Relaxed structures from a DFT study of N on O's site in amorphous In-Ga-Zn oxide (In:Ga:Zn = 2:2:1)

They can include metastable forms and reference structures, such as a clean host or a free molecule. Learned potentials proposed many of the starting structures, and made any amorphous part.

A periodic cell (Ga28In28NO97Zn14, charge +1), relaxed in r2SCAN:
168
Lattice="12.8194 0 0 0 12.8194 0 0 0 12.8194" pbc="T T T"
Zn 3.673 11.779 0.075
O 4.967 2.499 0.341
O 10.787 2.124 0.634
In 1.418 9.767 0.643
O 3.49 9.838 0.577
Ga 12.048 5.165 0.736
O 10.653 6.426 0.834
O 0.506 6.533 0.775
O 5.358 12.62 0.751
O 7.88 7.679 0.867
O 12.263 9.377 0.882
Zn 9.028 9.42 1.015
In 0.39 0.139 1.138
O 2.557 4.11 1.206
O 8.259 4.217 1.191
Ga 6.637 11.317 1.163
In 2.61 6.272 1.389
O 11.302 11.902 1.353
In 9.484 0.227 1.571
Ga 11.709 7.753 1.623
O 2.16 11.85 1.59
O 3.126 1.598 1.915
O 7.005 1.597 1.902
In 8.854 6.066 1.877
O 8.359 11.28 1.913
Ga 5.137 1.379 2.017
O 4.856 7.588 2.221
O 2.162 8.352 2.203
O 5.795 10.092 2.154
O 11.912 4.278 2.287
Zn 6.674 8.325 2.342
Ga 4.057 9.256 2.288
O 10.262 8.781 2.402
Ga 11.377 2.512 2.509
O 0.088 1.462 2.642
Zn 11.37 10.473 2.792
In 7.222 3.404 2.901
Ga 3.136 3.465 2.85
Ga 2.853 0.04 2.964
O 9.834 1.553 3.04
O 5.037 3.022 3.23
O 3.348 5.469 3.323
O 7.059 5.636 3.268
O 12.412 7.284 3.336
O 4.644 0.109 3.432
Zn 5.227 6.224 3.552
O 9.823 6.092 3.718
Ga 0.987 8.446 3.661
O 0.304 10.154 3.754
Zn 8.268 10.73 3.848
O 7.806 8.814 3.874
O 3.834 10.079 4.026
In 11.863 5.216 4.221
O 2.559 2.662 4.441
O 8.58 3.763 4.401
In 9.862 8.107 4.413
O 10.155 10.68 4.366
O 1.839 12.727 4.444
O 11.579 2.937 4.47
In 0.488 1.592 4.744
O 6.899 11.749 4.661
Ga 5.096 11.351 4.807
Ga 8.168 5.522 4.918
Ga 2.497 6.076 4.899
In 4.745 1.854 5.012
O 2.165 7.902 4.978
In 9.704 2.175 5.069
O 1.003 5.077 5.074
Ga 0.777 11.364 5.071
O 5.179 7.325 5.198
O 12.216 12.592 5.345
Ga 3.951 8.75 5.4
O 6.83 1.845 5.519
Ga 10.591 11.842 5.73
O 9.249 0.273 5.822
O 8.533 7.071 5.85
In 7.005 8.523 5.882
Ga 7.365 0.136 5.959
O 11.146 8.413 6.042
O 4.68 12.761 5.952
O 6.774 4.886 6.096
O 11.175 5.328 6.163
O 5.341 9.888 6.163
O 3.449 5.367 6.306
In 2.174 3.664 6.369
O 0.383 2.574 6.623
O 1.397 10.54 6.595
O 8.393 9.906 6.74
Zn 7.453 3.257 6.76
O 3.97 2.47 6.882
O 9.501 2.995 7.018
In 5.299 5.96 7.02
Zn 11.53 3.67 7.091
O 3.374 8.396 7.153
Ga 10.064 9.354 7.222
O 2.049 0.435 7.374
O 10.966 11.005 7.369
Ga 3.894 0.489 7.475
In 11.547 6.834 7.488
Ga 1.659 8.889 7.461
O 6.98 12.572 7.702
O 6.405 7.581 7.826
Ga 1.841 11.574 8.205
Zn 0.776 1.516 8.288
O 0.332 7.961 8.332
Zn 7.821 10.92 8.304
In 4.878 9.105 8.405
O 2.139 3.801 8.508
O 9.959 7.976 8.498
O 3.751 11.672 8.565
O 11.512 2.326 8.723
O 7.167 2.813 8.706
O 11.873 5.117 8.782
Zn 8.073 7.113 8.797
O 4.752 1.208 9.031
In 9.393 2.498 9.025
In 4.088 3.166 8.952
O 5.285 4.911 9.011
Ga 6.831 0.953 9.098
O 1.861 9.906 9.073
O 6.413 10.075 9.335
In 11.309 11.68 9.326
O 0.486 12.41 9.297
O 8.581 5.231 9.4
Ga 0.638 4.354 9.492
O 9.323 10.7 9.6
O 8.648 0.698 9.678
N 12.665 2.533 9.681
O 3.987 7.736 9.791
Ga 6.987 4.429 9.961
Ga 0.574 8.984 9.993
Ga 4.358 12.407 10.185
O 11.908 9.945 10.444
In 10.537 5.361 10.457
O 1.497 5.643 10.452
In 3.594 5.797 10.495
In 10.07 8.775 10.569
O 6.197 12.815 10.62
O 8.302 7.696 10.709
O 9.964 3.313 10.887
O 11.447 7.167 10.908
Zn 1.242 12.817 11.047
O 3.804 3.702 11.055
Ga 6.172 10.187 11.124
O 4.388 10.773 11.165
In 8.887 12.033 11.2
O 11.009 12.495 11.285
O 7.07 3.064 11.391
O 3.161 0.361 11.459
O 6.367 5.619 11.485
Zn 0.46 6.758 11.616
O 1.468 8.562 11.57
In 11.877 2.354 11.652
In 3.716 8.602 11.66
O 12.085 4.484 11.889
Ga 7.058 7.277 11.972
O 5.818 8.598 11.978
In 6.404 1.201 12.3
Zn 5.496 4.112 12.274
O 9.905 10.093 12.283
O 7.34 10.962 12.277
O 0.908 1.532 12.392
O 3.56 6.623 12.435
Ga 11.578 10.909 12.39
O 0.571 11.465 12.361
O 8.475 0.773 12.616
In 8.898 2.899 12.614
In 2.86 2.458 12.653

A periodic cell (Ga28In28NO97Zn14, charge +1), relaxed in HSE06:
168
Lattice="12.8194 0 0 0 12.8194 0 0 0 12.8194" pbc="T T T"
Zn 3.676 11.786 0.082
O 4.959 2.493 0.324
O 10.806 2.14 0.613
In 1.415 9.75 0.627
O 3.473 9.833 0.575
Ga 12.036 5.183 0.754
O 0.512 6.525 0.776
O 5.368 12.625 0.756
O 10.66 6.448 0.869
O 7.886 7.665 0.866
O 12.274 9.372 0.905
Zn 9.052 9.4 1.034
In 0.394 0.135 1.137
Ga 6.648 11.322 1.145
O 2.564 4.102 1.202
O 8.299 4.202 1.186
In 2.589 6.258 1.386
O 11.31 11.899 1.36
In 9.505 0.215 1.564
O 2.163 11.866 1.59
Ga 11.714 7.763 1.658
O 3.128 1.603 1.909
O 6.987 1.618 1.881
In 8.855 6.052 1.869
O 8.36 11.288 1.905
Ga 5.128 1.385 2.016
O 5.799 10.089 2.11
O 4.867 7.599 2.234
O 2.165 8.352 2.198
O 11.916 4.279 2.293
Zn 6.679 8.334 2.332
Ga 4.064 9.258 2.283
O 10.277 8.79 2.441
Ga 11.381 2.511 2.495
O 0.076 1.449 2.639
Ga 3.141 3.46 2.847
Zn 11.379 10.481 2.83
In 7.219 3.407 2.872
Ga 2.855 0.052 2.964
O 9.839 1.552 3.015
O 5.035 3.018 3.238
O 7.054 5.614 3.247
O 3.341 5.47 3.306
O 12.442 7.276 3.342
O 4.639 0.134 3.442
Zn 5.223 6.223 3.544
O 9.815 6.077 3.706
Ga 1.007 8.45 3.662
O 0.312 10.148 3.783
Zn 8.264 10.738 3.848
O 7.807 8.82 3.877
O 3.867 10.068 4.03
In 11.883 5.215 4.217
O 2.545 2.663 4.428
O 8.554 3.737 4.389
In 9.836 8.077 4.417
O 10.147 10.729 4.371
O 1.822 12.733 4.427
O 11.573 2.934 4.46
In 0.482 1.595 4.736
O 6.893 11.748 4.685
Ga 8.152 5.5 4.895
Ga 2.509 6.07 4.891
Ga 5.099 11.337 4.852
In 4.747 1.836 5.011
In 9.707 2.178 5.047
O 2.192 7.894 4.965
O 1.017 5.076 5.064
Ga 0.781 11.375 5.084
O 5.187 7.307 5.205
Ga 3.965 8.733 5.402
O 12.223 12.6 5.365
O 6.809 1.833 5.547
Ga 10.593 11.865 5.74
O 9.251 0.295 5.815
O 8.509 7.05 5.821
In 7.003 8.506 5.875
Ga 7.373 0.137 5.972
O 11.11 8.416 6.03
O 4.65 12.752 5.964
O 6.786 4.864 6.09
O 11.208 5.36 6.149
O 5.353 9.86 6.167
In 2.176 3.661 6.35
O 3.463 5.355 6.29
O 0.38 2.591 6.602
O 1.393 10.555 6.609
Zn 7.473 3.242 6.764
O 8.37 9.875 6.76
O 3.956 2.47 6.865
O 9.527 2.978 7.014
In 5.314 5.916 7.004
Zn 11.524 3.688 7.072
O 3.376 8.408 7.157
Ga 10.05 9.359 7.218
O 2.025 0.449 7.369
O 10.935 11.014 7.377
Ga 3.869 0.513 7.482
In 11.559 6.856 7.478
Ga 1.673 8.915 7.473
O 7.001 12.581 7.715
O 6.407 7.538 7.816
Ga 1.828 11.599 8.215
Zn 0.735 1.519 8.267
O 0.344 7.972 8.32
Zn 7.799 10.904 8.315
In 4.907 9.003 8.416
O 2.146 3.822 8.484
O 9.974 7.978 8.491
O 3.708 11.742 8.6
O 11.531 2.36 8.737
O 7.212 2.811 8.717
O 11.882 5.137 8.764
Zn 8.09 7.109 8.801
In 4.08 3.183 8.941
O 4.761 1.245 9.02
In 9.415 2.464 9.019
O 5.304 4.889 9.001
Ga 6.828 0.963 9.105
O 1.855 9.925 9.077
O 6.367 10.071 9.33
In 11.309 11.636 9.34
O 0.462 12.416 9.303
O 8.588 5.243 9.416
Ga 0.643 4.363 9.458
O 9.314 10.689 9.611
O 8.645 0.696 9.695
N 12.657 2.562 9.682
O 3.977 7.71 9.817
Ga 7.003 4.422 9.962
Ga 0.585 8.985 9.988
Ga 4.349 12.437 10.202
In 10.542 5.346 10.427
O 11.907 9.915 10.438
O 1.481 5.636 10.452
In 3.558 5.791 10.523
O 6.176 0.036 10.631
In 10.067 8.765 10.573
O 8.285 7.728 10.698
O 9.973 3.31 10.871
O 11.413 7.146 10.91
O 3.79 3.715 11.047
Ga 6.156 10.198 11.119
Zn 1.226 12.814 11.058
O 4.385 10.793 11.181
In 8.89 12.033 11.196
O 10.994 12.441 11.286
O 7.083 3.064 11.401
O 3.145 0.378 11.466
O 6.387 5.616 11.486
Zn 0.429 6.749 11.615
O 1.468 8.551 11.562
In 11.912 2.416 11.662
In 3.722 8.596 11.676
O 12.061 4.516 11.906
Ga 7.059 7.28 11.964
O 5.817 8.6 11.962
In 6.42 1.208 12.322
Zn 5.493 4.105 12.252
O 9.916 10.055 12.295
O 7.337 10.983 12.25
O 0.903 1.538 12.402
O 3.55 6.627 12.449
Ga 11.568 10.9 12.409
O 0.562 11.455 12.372
O 8.49 0.773 12.627
In 8.919 2.892 12.598
In 2.864 2.452 12.657

A periodic cell (Ga28In28NO97Zn14, net moment 1 μB), relaxed in r2SCAN:
168
Lattice="12.8194 0 0 0 12.8194 0 0 0 12.8194" pbc="T T T"
Zn 3.666 11.789 0.089
O 4.976 2.549 0.331
O 10.803 2.093 0.585
In 1.403 9.775 0.644
O 3.473 9.845 0.574
Ga 11.95 5.197 0.684
O 0.446 6.525 0.724
O 10.607 6.5 0.815
O 7.86 7.708 0.84
O 12.247 9.35 0.789
O 5.337 12.651 0.757
Zn 9.02 9.442 1.012
O 8.357 4.144 1.115
In 0.366 0.129 1.175
O 2.505 4.092 1.18
Ga 6.629 11.363 1.167
In 2.526 6.251 1.326
O 11.298 11.889 1.387
In 9.513 0.259 1.536
Ga 11.668 7.799 1.615
O 2.16 11.858 1.613
In 8.8 6.044 1.795
O 3.126 1.612 1.917
O 6.976 1.573 1.932
O 8.354 11.32 1.902
Ga 5.113 1.401 2.024
O 5.778 10.136 2.144
O 11.878 4.308 2.246
O 4.872 7.627 2.215
O 2.133 8.349 2.182
Zn 6.672 8.378 2.317
Ga 4.051 9.278 2.278
O 10.266 8.857 2.414
Ga 11.379 2.536 2.471
O 0.076 1.482 2.661
In 7.254 3.389 2.841
Ga 3.103 3.468 2.833
Zn 11.325 10.544 2.865
Ga 2.841 0.058 2.976
O 9.843 1.582 3.022
O 5.005 3.041 3.239
O 3.307 5.494 3.244
O 7.034 5.588 3.194
O 12.402 7.307 3.302
O 4.627 0.129 3.451
Zn 5.208 6.227 3.502
O 9.775 6.107 3.64
Ga 0.97 8.477 3.644
O 0.288 10.184 3.75
O 7.793 8.874 3.849
Zn 8.253 10.796 3.851
O 3.813 10.098 4.015
In 11.845 5.275 4.158
O 2.48 2.715 4.437
O 8.579 3.757 4.379
In 9.819 8.108 4.38
O 10.117 10.773 4.404
O 11.587 2.992 4.463
O 1.823 12.757 4.452
O 6.86 11.78 4.681
In 0.478 1.633 4.775
Ga 2.489 6.093 4.832
Ga 5.05 11.395 4.832
Ga 8.154 5.523 4.86
In 4.735 1.893 5.027
O 2.152 7.919 4.952
In 9.724 2.186 5.051
O 0.965 5.151 5.089
O 5.196 7.349 5.146
Ga 0.759 11.395 5.084
O 12.201 12.632 5.329
Ga 3.948 8.754 5.371
O 6.807 1.879 5.556
O 8.482 7.085 5.779
Ga 10.586 11.899 5.805
O 9.221 0.323 5.853
In 6.981 8.559 5.852
Ga 7.336 0.164 5.974
O 11.115 8.414 5.983
O 4.603 12.805 5.974
O 6.797 4.886 6.066
O 3.532 5.331 6.131
O 11.106 5.453 6.076
O 5.299 9.91 6.16
In 2.128 3.739 6.384
O 1.397 10.531 6.578
O 0.315 2.678 6.689
O 8.353 9.912 6.75
Zn 7.497 3.289 6.782
O 3.858 2.488 6.867
Zn 11.526 3.793 6.934
O 9.624 3.055 7.015
In 5.311 5.959 6.977
O 3.378 8.334 7.117
Ga 10.041 9.357 7.175
O 10.991 10.935 7.336
O 1.873 0.453 7.362
Ga 1.667 8.867 7.416
Ga 3.728 0.559 7.457
In 11.546 6.869 7.466
O 6.964 12.581 7.707
O 6.386 7.595 7.792
Ga 1.81 11.573 8.213
Zn 0.35 1.368 8.266
O 0.323 7.972 8.308
Zn 7.806 10.934 8.329
O 11.242 0.889 8.378
O 9.938 7.969 8.444
In 4.857 9.071 8.392
O 2.312 4.246 8.46
O 3.683 11.761 8.559
O 7.244 2.766 8.661
O 11.92 4.968 8.673
In 9.579 2.025 8.812
Zn 8.038 7.158 8.802
In 4.095 3.225 8.918
O 4.697 1.261 8.996
O 5.378 4.889 8.95
O 1.939 9.853 9.02
Ga 6.745 0.959 9.105
O 6.339 10.118 9.32
In 11.279 11.814 9.272
O 8.579 5.313 9.406
O 0.573 12.262 9.436
Ga 0.748 4.386 9.471
O 9.325 10.703 9.581
O 8.483 0.613 9.784
N 0.314 2.564 9.845
O 3.971 7.71 9.782
Ga 7.054 4.367 9.882
Ga 0.585 9.075 9.957
Ga 4.286 12.451 10.183
In 10.527 5.238 10.315
O 11.889 9.968 10.422
In 3.495 5.803 10.473
In 10.064 8.786 10.512
O 6.077 0.028 10.637
O 10.045 3.085 10.609
O 1.408 5.676 10.564
O 8.216 7.849 10.658
O 11.363 7.1 10.792
O 3.793 3.735 11.026
Zn 1.269 0 11.104
Ga 6.11 10.229 11.112
O 4.312 10.791 11.15
In 8.899 11.974 11.24
O 7.087 3.073 11.351
O 10.999 12.494 11.354
O 3.167 0.417 11.51
O 6.42 5.632 11.474
O 1.447 8.596 11.542
In 11.916 2.294 11.578
Zn 0.329 6.869 11.587
In 3.684 8.607 11.646
O 11.832 4.434 11.89
Ga 7.028 7.317 11.93
O 5.774 8.631 11.966
Zn 5.509 4.149 12.224
In 6.401 1.224 12.299
O 9.886 10.091 12.268
O 7.289 10.986 12.27
In 8.978 2.882 12.433
O 3.551 6.629 12.425
Ga 11.581 10.896 12.357
O 0.572 11.463 12.402
O 0.904 1.515 12.457
O 8.455 0.785 12.616
In 2.861 2.457 12.634

A periodic cell (Ga28In28NO97Zn14, net moment 1 μB), relaxed in HSE06:
168
Lattice="12.8194 0 0 0 12.8194 0 0 0 12.8194" pbc="T T T"
Zn 3.669 11.799 0.101
O 4.967 2.543 0.31
O 10.82 2.113 0.566
In 1.399 9.763 0.633
O 3.458 9.845 0.576
Ga 11.949 5.213 0.701
O 0.457 6.518 0.724
O 10.618 6.513 0.842
O 7.864 7.691 0.838
O 12.255 9.342 0.804
O 5.347 12.656 0.766
Zn 9.043 9.422 1.026
O 8.382 4.143 1.101
In 0.368 0.126 1.171
O 2.517 4.091 1.179
Ga 6.638 11.365 1.152
In 2.512 6.245 1.339
O 11.308 11.884 1.395
In 9.537 0.24 1.53
Ga 11.675 7.807 1.642
O 2.16 11.876 1.615
In 8.807 6.034 1.784
O 3.127 1.618 1.912
O 6.954 1.604 1.906
O 8.355 11.325 1.895
Ga 5.103 1.408 2.025
O 5.784 10.128 2.104
O 11.885 4.308 2.249
O 4.876 7.635 2.229
O 2.133 8.355 2.179
Zn 6.674 8.38 2.307
Ga 4.058 9.281 2.275
O 10.279 8.857 2.446
Ga 11.38 2.536 2.46
O 0.062 1.47 2.652
In 7.254 3.397 2.811
Ga 3.103 3.465 2.835
Zn 11.333 10.549 2.9
Ga 2.841 0.072 2.98
O 9.846 1.579 2.995
O 3.3 5.494 3.241
O 7.031 5.571 3.172
O 4.997 3.035 3.251
O 12.429 7.298 3.304
O 4.621 0.154 3.462
Zn 5.204 6.224 3.495
O 9.771 6.093 3.627
Ga 0.988 8.479 3.648
O 0.296 10.177 3.779
O 7.794 8.873 3.851
Zn 8.248 10.797 3.85
O 3.842 10.088 4.02
In 11.867 5.272 4.154
O 2.451 2.716 4.421
O 11.578 2.988 4.45
O 8.562 3.734 4.357
In 9.795 8.077 4.38
O 10.109 10.812 4.407
O 1.808 12.764 4.441
O 6.854 11.777 4.699
In 0.468 1.635 4.761
Ga 8.141 5.5 4.834
Ga 2.499 6.087 4.837
O 2.177 7.911 4.941
Ga 5.054 11.379 4.871
In 4.749 1.871 5.028
In 9.724 2.187 5.029
O 0.978 5.149 5.081
Ga 0.763 11.405 5.095
O 5.2 7.329 5.154
O 12.205 12.637 5.339
Ga 3.96 8.739 5.374
O 6.796 1.863 5.577
O 9.223 0.338 5.834
O 8.461 7.059 5.751
In 6.98 8.538 5.845
Ga 10.588 11.916 5.811
Ga 7.347 0.161 5.984
O 6.808 4.858 6.049
O 11.079 8.416 5.971
O 4.581 12.793 5.985
O 3.534 5.325 6.138
O 11.143 5.478 6.064
O 5.314 9.881 6.159
In 2.129 3.724 6.364
O 1.392 10.553 6.594
O 0.309 2.684 6.665
O 3.856 2.488 6.845
Zn 7.515 3.271 6.783
O 8.331 9.877 6.765
Zn 11.517 3.806 6.919
O 9.641 3.032 7.008
In 5.332 5.913 6.956
O 3.375 8.354 7.124
Ga 10.029 9.362 7.17
O 10.962 10.942 7.34
O 1.865 0.473 7.375
Ga 1.676 8.899 7.431
Ga 3.719 0.58 7.466
In 11.555 6.892 7.453
O 6.988 12.587 7.719
O 6.391 7.548 7.783
Zn 0.314 1.37 8.249
Ga 1.802 11.601 8.228
O 0.325 7.993 8.295
Zn 7.784 10.912 8.335
O 11.217 0.87 8.395
O 2.303 4.22 8.436
O 9.952 7.969 8.437
In 4.885 8.978 8.402
O 3.654 11.821 8.594
O 7.296 2.755 8.669
O 11.917 4.994 8.662
In 9.581 2.022 8.825
Zn 8.058 7.143 8.803
In 4.091 3.246 8.906
O 5.422 4.849 8.916
O 4.712 1.299 8.987
O 1.932 9.874 9.029
Ga 6.752 0.966 9.113
O 6.301 10.103 9.316
In 11.267 11.806 9.281
Ga 0.746 4.406 9.433
O 8.594 5.306 9.421
O 0.555 12.27 9.443
O 9.312 10.696 9.589
O 8.483 0.622 9.809
N 0.289 2.597 9.838
O 3.963 7.687 9.809
Ga 7.071 4.354 9.877
Ga 0.583 9.086 9.953
Ga 4.282 12.479 10.202
In 10.536 5.245 10.304
O 11.882 9.959 10.415
O 1.391 5.689 10.536
In 3.457 5.811 10.526
In 10.059 8.785 10.51
O 6.061 0.067 10.648
O 10.064 3.094 10.614
O 8.218 7.85 10.652
O 11.343 7.1 10.797
O 3.781 3.761 11.016
Ga 6.097 10.236 11.108
Zn 1.256 12.814 11.114
O 4.314 10.811 11.169
In 8.899 11.972 11.238
O 7.102 3.071 11.358
O 10.978 12.445 11.362
O 3.153 0.432 11.517
O 6.426 5.631 11.467
O 1.445 8.597 11.532
In 11.95 2.368 11.599
Zn 0.315 6.868 11.588
In 3.687 8.616 11.657
O 11.829 4.475 11.898
Ga 7.03 7.315 11.919
O 5.774 8.629 11.946
Zn 5.51 4.14 12.198
O 7.284 11.004 12.247
In 6.415 1.229 12.32
O 9.89 10.058 12.275
In 8.991 2.869 12.426
O 3.526 6.652 12.449
Ga 11.573 10.883 12.362
O 0.564 11.454 12.414
O 0.901 1.522 12.462
O 8.467 0.784 12.634
In 2.865 2.453 12.644

A periodic cell (Ga28In28NO97Zn14, charge -1), relaxed in r2SCAN:
168
Lattice="12.8194 0 0 0 12.8194 0 0 0 12.8194" pbc="T T T"
Zn 3.596 11.83 0.062
O 4.992 2.572 0.344
O 10.802 2.09 0.571
In 1.384 9.786 0.609
O 3.459 9.847 0.559
Ga 11.945 5.19 0.691
O 0.438 6.519 0.718
O 5.314 12.662 0.745
O 10.601 6.49 0.828
O 7.855 7.715 0.839
O 12.24 9.335 0.82
Zn 9.027 9.451 1.016
In 0.382 0.107 1.136
O 8.357 4.135 1.114
O 2.529 4.125 1.203
Ga 6.612 11.381 1.165
In 2.518 6.271 1.333
O 11.277 11.887 1.391
In 9.51 0.261 1.53
Ga 11.667 7.786 1.624
O 2.193 11.87 1.619
In 8.789 6.042 1.793
O 3.144 1.639 1.939
O 8.34 11.323 1.902
Ga 5.114 1.407 2.025
O 6.975 1.555 1.955
O 5.765 10.146 2.135
O 11.899 4.293 2.248
O 4.868 7.64 2.214
O 2.127 8.355 2.176
Zn 6.667 8.396 2.312
Ga 4.036 9.291 2.265
O 10.257 8.845 2.423
Ga 11.394 2.515 2.455
O 0.055 1.421 2.677
In 7.268 3.375 2.844
Ga 3.12 3.486 2.851
Zn 11.326 10.541 2.857
Ga 2.842 0.079 2.98
O 9.831 1.599 3.008
O 7.037 5.585 3.19
O 5.02 3.055 3.257
O 3.312 5.512 3.262
O 12.405 7.293 3.309
O 4.632 0.135 3.46
Zn 5.213 6.235 3.495
O 9.775 6.095 3.642
Ga 0.966 8.477 3.639
O 7.788 8.876 3.848
O 0.287 10.183 3.757
Zn 8.263 10.797 3.851
O 3.812 10.098 4.013
In 11.843 5.257 4.171
O 2.478 2.729 4.444
O 8.582 3.75 4.389
In 9.821 8.102 4.384
O 10.124 10.756 4.414
O 11.592 2.989 4.45
O 1.837 12.756 4.466
O 6.859 11.768 4.683
In 0.482 1.627 4.772
Ga 2.489 6.098 4.847
Ga 5.044 11.4 4.831
Ga 8.156 5.518 4.857
In 4.741 1.894 5.034
In 9.741 2.178 5.048
O 2.151 7.925 4.95
O 0.963 5.163 5.108
O 5.199 7.346 5.145
Ga 0.765 11.395 5.087
O 12.203 12.624 5.333
Ga 3.951 8.753 5.366
O 6.811 1.872 5.56
O 9.222 0.307 5.821
O 8.475 7.081 5.773
In 6.978 8.559 5.849
Ga 10.595 11.887 5.823
Ga 7.342 0.156 5.97
O 11.125 8.378 5.986
O 4.602 12.805 5.983
O 6.8 4.877 6.061
O 3.529 5.337 6.147
O 11.107 5.438 6.098
O 5.296 9.909 6.159
In 2.122 3.744 6.404
O 1.4 10.532 6.582
O 0.311 2.68 6.671
Zn 7.514 3.284 6.78
O 8.36 9.887 6.758
O 3.852 2.49 6.865
O 9.629 3.037 7.014
Zn 11.526 3.787 6.979
In 5.319 5.947 6.981
O 3.381 8.322 7.111
Ga 10.051 9.325 7.173
O 11.001 10.897 7.335
O 1.852 0.46 7.374
Ga 1.673 8.867 7.41
Ga 3.703 0.567 7.453
In 11.58 6.84 7.492
O 6.98 12.566 7.702
O 6.386 7.591 7.793
Zn 0.271 1.396 8.247
Ga 1.795 11.581 8.233
O 11.194 0.812 8.285
O 0.334 7.973 8.312
Zn 7.808 10.914 8.332
O 9.949 7.941 8.443
In 4.85 9.053 8.397
O 2.323 4.247 8.48
O 3.67 11.781 8.561
O 7.265 2.747 8.653
O 11.965 4.891 8.702
In 9.592 1.988 8.811
Zn 8.044 7.149 8.797
In 4.097 3.225 8.932
O 5.41 4.867 8.93
O 4.713 1.267 8.98
O 1.969 9.84 9.012
Ga 6.743 0.947 9.096
O 6.316 10.124 9.318
In 11.293 11.793 9.275
O 8.582 5.307 9.385
O 0.569 12.206 9.469
Ga 0.778 4.182 9.558
O 9.318 10.684 9.581
O 8.47 0.602 9.793
O 3.952 7.69 9.783
Ga 7.067 4.351 9.865
N 0.513 2.366 9.968
Ga 0.603 9.102 9.958
Ga 4.265 12.472 10.183
In 10.535 5.212 10.287
O 11.883 9.944 10.414
In 3.426 5.797 10.478
In 10.067 8.774 10.514
O 6.067 0.018 10.632
O 10.036 3.074 10.592
O 1.367 5.569 10.613
O 8.212 7.857 10.647
Zn 1.282 0.585 10.815
O 11.348 7.077 10.782
O 3.832 3.763 11.039
Ga 6.085 10.261 11.111
O 4.288 10.814 11.153
In 8.893 11.961 11.24
O 7.088 3.072 11.342
O 10.97 12.482 11.342
O 3.171 0.494 11.486
O 6.457 5.637 11.482
O 1.44 8.563 11.53
In 11.946 2.318 11.566
Zn 0.312 6.838 11.562
In 3.68 8.606 11.645
O 11.79 4.434 11.898
Ga 7.029 7.331 11.923
O 5.768 8.643 11.947
Zn 5.527 4.169 12.223
In 6.384 1.229 12.285
O 9.896 10.082 12.27
Ga 11.589 10.917 12.348
O 7.281 10.985 12.273
In 8.987 2.874 12.423
O 3.543 6.633 12.426
O 0.56 11.463 12.406
O 8.436 0.785 12.617
O 0.919 1.601 12.602
In 2.863 2.507 12.647
